Relaxed crystal structures

SrCaAs2 (P-62m), relaxed in r2SCAN+rVV10:
{"group": "P-62m", "cell": {"a": 8.027, "c": 6.084}, "sites": [["Sr", "3f", 0.3543, 0, 0], ["Ca", "3g", 0.6857, 0, 0.5], ["As", "2e", 0, 0, 0.2117], ["As", "4h", "1/3", "2/3", 0.2946]]}

CaBe2As2 (P-3m1), relaxed in r2SCAN+rVV10:
{"group": "P-3m1", "cell": {"a": 3.863, "c": 6.765}, "sites": [["Ca", "1a", 0, 0, 0], ["Be", "2d", "1/3", "2/3", 0.6238], ["As", "2d", "1/3", "2/3", 0.2802]]}

CaAl2As2 (P63/mmc), relaxed in r2SCAN+rVV10:
{"group": "P6_3/mmc", "cell": {"a": 3.954, "c": 17.011}, "sites": [["Ca", "2a", 0, 0, 0], ["Al", "4f", "1/3", "2/3", 0.6744], ["As", "4f", "1/3", "2/3", 0.1129]]}

SrCaAl4As4 (P-3m1), relaxed in r2SCAN+rVV10:
{"group": "P-3m1", "cell": {"a": 3.989, "c": 17.258}, "sites": [["Ca", "1a", 0, 0, 0], ["Sr", "1b", 0, 0, 0.5], ["Al", "2d", "1/3", "2/3", 0.8293], ["Al", "2d", "1/3", "2/3", 0.6802], ["As", "2d", "1/3", "2/3", 0.1108], ["As", "2d", "1/3", "2/3", 0.3789]]}

CaGaAlAs2 (P63mc), relaxed in r2SCAN+rVV10:
{"group": "P6_3mc", "cell": {"a": 3.958, "c": 16.795}, "sites": [["Ca", "2a", 0, 0, 0], ["Al", "2b", "1/3", "2/3", 0.6776], ["Ga", "2b", "1/3", "2/3", 0.8257], ["As", "2b", "1/3", "2/3", 0.1173], ["As", "2b", "1/3", "2/3", 0.3889]]}

BaCaBe4As4 (P-3m1), relaxed in r2SCAN+rVV10:
{"group": "P-3m1", "cell": {"a": 3.923, "c": 14.202}, "sites": [["Ca", "1a", 0, 0, 0], ["Ba", "1b", 0, 0, 0.5], ["Be", "2d", "1/3", "2/3", 0.8231], ["Be", "2d", "1/3", "2/3", 0.2962], ["As", "2d", "1/3", "2/3", 0.1322], ["As", "2d", "1/3", "2/3", 0.6597]]}

CaGaAlAs2 (R3m), relaxed in r2SCAN+rVV10:
{"group": "R3m", "cell": {"a": 7.942, "c": 25.073}, "sites": [["Ca", "3a", 0, 0, 0], ["Ca", "9b", 0.4991, 0.5009, 0.0021], ["Ga", "3a", 0, 0, 0.4552], ["Al", "9b", 0.5011, 0.4989, 0.452], ["Al", "3a", 0, 0, 0.5541], ["Ga", "9b", 0.5013, 0.4987, 0.5508], ["As", "3a", 0, 0, 0.2606], ["As", "9b", 0.4996, 0.5004, 0.2595], ["As", "3a", 0, 0, 0.7466], ["As", "9b", 0.4996, 0.5004, 0.7454]]}
